Relaxed structures: GeI2 on PbI2

In the stack, the two sheets are strained by up to about 3% to share a cell.

The stack (Ge19I70Pb16), relaxed in r2SCAN+rVV10:
105
Lattice="18.3423 0 0 -9.1711 15.8849 0 0 0 25.0209" pbc="T T F"
I 0.001 2.647 7.009
I 4.585 2.648 7.008
I 9.171 2.648 7.008
I 13.756 2.647 7.009
I -2.293 6.619 7.008
I 2.293 6.618 7.009
I 6.879 6.619 7.009
I 11.463 6.618 7.009
I -4.586 10.591 7.009
I 0 10.59 7.009
I 4.585 10.589 7.008
I 9.172 10.59 7.008
I -6.879 14.561 7.009
I -2.292 14.561 7.008
I 2.293 14.561 7.009
I 6.878 14.562 7.008
Pb 0.001 0 8.88
Pb 4.585 0 8.885
Pb 9.172 -0.001 8.884
Pb 13.756 0 8.883
Pb 2.293 3.973 8.883
Pb 6.88 3.971 8.883
Pb 11.464 3.971 8.882
Pb 16.048 3.97 8.884
Pb -4.585 7.944 8.885
Pb 0.002 7.941 8.883
Pb 4.584 7.941 8.884
Pb 9.17 7.943 8.881
Pb -6.878 11.913 8.883
Pb -2.294 11.913 8.881
Pb 2.293 11.916 8.882
Pb 6.879 11.913 8.886
I 2.3 1.313 10.747
I 16.047 1.336 10.744
I 9.165 5.292 10.73
I 0.011 13.241 10.738
I 6.876 1.325 10.773
I 11.463 1.321 10.773
I 0.005 5.297 10.767
I 4.583 5.3 10.769
I 13.759 5.29 10.77
I -2.304 9.27 10.756
I 2.289 9.255 10.757
I 6.884 9.275 10.763
I 11.473 9.264 10.764
I -4.587 13.241 10.77
I 4.587 13.235 10.77
I 9.162 13.233 10.76
I 16.241 0.436 14.537
I 9.002 1.284 14.506
I 1.751 2.132 14.534
I 12.862 2.957 14.505
I 5.624 3.788 14.51
I -1.628 4.625 14.51
I 2.242 6.302 14.502
I 13.341 7.144 14.508
I 6.096 7.963 14.517
I -1.126 8.805 14.525
I 9.954 9.648 14.516
I 2.727 10.493 14.523
I -4.517 11.31 14.507
I 6.588 12.152 14.502
I -0.666 12.985 14.543
I -7.885 13.83 14.52
I 3.202 14.666 14.506
I -4.036 15.499 14.504
I 9.487 5.468 14.552
Ge 0.311 0.17 16.274
Ge 11.412 1.005 16.269
Ge 4.171 1.843 16.273
Ge 15.272 2.682 16.272
Ge 8.033 3.516 16.273
Ge 0.794 4.346 16.271
Ge 11.892 5.184 16.273
Ge 4.657 6.024 16.269
Ge -2.585 6.858 16.273
Ge 8.515 7.694 16.274
Ge 1.27 8.531 16.271
Ge 12.381 9.368 16.27
Ge 5.137 10.205 16.272
Ge -2.103 11.041 16.274
Ge 8.998 11.871 16.271
Ge 1.76 12.709 16.273
Ge -5.486 13.548 16.27
Ge 5.621 14.384 16.271
Ge -1.62 15.217 16.272
I 13.825 0.726 18.03
I 6.584 1.564 18.029
I -0.655 2.4 18.029
I 10.447 3.236 18.03
I 3.205 4.07 18.03
I 14.31 4.907 18.029
I 7.068 5.743 18.029
I -0.173 6.582 18.029
I 10.929 7.415 18.029
I 3.691 8.252 18.029
I -3.553 9.086 18.029
I 7.551 9.925 18.029
I 0.311 10.76 18.029
I 11.412 11.597 18.03
I 4.171 12.431 18.029
I -3.067 13.268 18.029
I 8.032 14.104 18.029
I 0.792 14.941 18.03
I -6.446 15.776 18.029
